Relaxed structures from a DFT study of the gas-phase oxidative addition RhCl(CO) + H2 → RhH2Cl(CO)

They can include metastable forms and fragments. Learned potentials proposed many of the starting structures.

A free molecule (1 C, 1 Cl, 2 H, 1 O and 1 Rh atoms, singlet), relaxed in ωB97X-D3(BJ):
6
pbc="F F F"
Rh -0.355 -0.479 -0.098
C -0.349 1.366 0.189
O -0.299 2.489 0.368
Cl -0.514 -2.682 -0.446
H 0.821 -0.196 -0.983
H 0.697 -0.498 0.97
